Relaxed structures: LaRh2Si2N

In LaRh2Si2N, one N atom in 5 was replaced by O, F or P. All runs used one cell of 30 atoms, in which the atoms and the lattice relaxed.

O substituting for N in LaRh2Si2N (I4/mmm), 1 in 5, relaxed in r2SCAN:
{"group": "I4/m", "cell": {"a": 9.028, "c": 11.693}, "sites": [["La", "2b", 0, 0, 0.5], ["La", "8h", 0.1034, 0.3075, 0], ["N", "8h", 0.0951, 0.2972, 0.5], ["O", "2a", 0, 0, 0], ["Rh", "4d", 0, 0.5, 0.25], ["Rh", "16i", 0.1001, 0.8001, 0.2477], ["Si", "4e", 0, 0, 0.1495], ["Si", "16i", 0.0994, 0.299, 0.3522]]}

O substituting for N in LaRh2Si2N (I4/mmm), 1 in 5, relaxed in PBEsol:
{"group": "I4/m", "cell": {"a": 8.959, "c": 11.695}, "sites": [["La", "2b", 0, 0, 0.5], ["La", "8h", 0.1036, 0.3081, 0], ["N", "8h", 0.0954, 0.2976, 0.5], ["O", "2a", 0, 0, 0], ["Rh", "4d", 0, 0.5, 0.25], ["Rh", "16i", 0.1001, 0.8001, 0.2479], ["Si", "4e", 0, 0, 0.1492], ["Si", "16i", 0.0994, 0.299, 0.3523]]}

F substituting for N in LaRh2Si2N (I4/mmm), 1 in 5, relaxed in r2SCAN:
30
Lattice="2.0437 -6.1028 -5.7973 -6.1259 -2.0328 -5.7971 6.1263 2.0329 -5.7976" pbc="T T T"
Rh -0.009 -6.022 -14.503
Rh 2.016 -3.984 -14.544
Si 2.011 -5.999 -13.319
N -1.961 -6.013 -11.583
N 1.923 -5.993 -11.584
La -0.043 -3.988 -11.584
La 3.835 -4.027 -11.584
F 6.12 -3.824 -11.584
N 1.937 -2.037 -11.584
Si -2.06 -2.047 -9.871
Si 2.012 -1.968 -9.86
Si 6.121 -1.854 -9.911
Si -2.021 -6.002 -9.847
Si 2.01 -5.999 -9.848
Rh 4.087 -1.98 -8.788
Rh -0.009 -6.021 -8.665
Rh -0.025 -1.925 -8.706
Rh 2.031 0.077 -8.673
Rh -2.039 -4.012 -8.581
Rh 2.016 -3.984 -8.623
Si -4.114 -4.001 -7.51
Si 4.105 -3.97 -7.522
Si -0.004 -3.886 -7.458
Si 4.066 -0.014 -7.499
La -5.899 -1.971 -5.786
La -2.054 -1.899 -5.785
La 2.09 -1.926 -5.786
N 4.095 -0.33 -5.787
Rh -0.025 -1.926 -2.867
Rh 2.031 0.077 -2.899

F substituting for N in LaRh2Si2N (I4/mmm), 1 in 5, relaxed in PBEsol:
30
Lattice="2.0339 -6.0589 -5.7381 -6.0911 -2.016 -5.7383 6.0911 2.0164 -5.7384" pbc="T T T"
Rh -0.008 -5.966 -14.397
Rh 1.987 -3.956 -14.447
Si 1.989 -5.944 -13.197
N -1.911 -5.956 -11.466
N 1.884 -5.916 -11.466
La -0.041 -3.971 -11.466
La 3.791 -4.004 -11.466
F 6.088 -3.812 -11.464
N 1.881 -2.054 -11.466
Si 6.084 -1.838 -9.959
Si -2.032 -2.033 -9.757
Si -2.001 -5.945 -9.734
Si 1.989 -5.944 -9.735
Si 1.992 -1.972 -9.745
Rh 4.082 -1.962 -8.741
Rh -0.022 -1.93 -8.569
Rh 2.02 0.075 -8.584
Rh -0.008 -5.966 -8.534
Rh -2.009 -3.979 -8.452
Rh 1.987 -3.957 -8.485
Si 4.09 -3.929 -7.459
Si -4.099 -3.988 -7.448
Si 4.059 -0.017 -7.436
Si -0.006 -3.855 -7.234
La -5.841 -1.963 -5.727
La -2.053 -1.862 -5.728
La 2.091 -1.905 -5.727
N 4.104 -0.341 -5.727
Rh -0.022 -1.93 -2.886
Rh 2.019 0.075 -2.871

P substituting for N in LaRh2Si2N (I4/mmm), 1 in 5, relaxed in r2SCAN:
{"group": "I4/m", "cell": {"a": 9.055, "c": 12.032}, "sites": [["La", "2b", 0, 0, 0.5], ["La", "8h", 0.1032, 0.3065, 0], ["N", "8h", 0.1098, 0.3127, 0.5], ["P", "2a", 0, 0, 0], ["Rh", "4d", 0, 0.5, 0.25], ["Rh", "16i", 0.103, 0.7946, 0.2642], ["Si", "4e", 0, 0, 0.1844], ["Si", "16i", 0.1028, 0.3069, 0.3559]]}

P substituting for N in LaRh2Si2N (I4/mmm), 1 in 5, relaxed in PBEsol:
{"group": "I4/m", "cell": {"a": 8.985, "c": 12.025}, "sites": [["La", "2b", 0, 0, 0.5], ["La", "8h", 0.1035, 0.307, 0], ["N", "8h", 0.1094, 0.3122, 0.5], ["P", "2a", 0, 0, 0], ["Rh", "4d", 0, 0.5, 0.25], ["Rh", "16i", 0.1029, 0.7944, 0.2639], ["Si", "4e", 0, 0, 0.1831], ["Si", "16i", 0.1032, 0.3069, 0.3559]]}
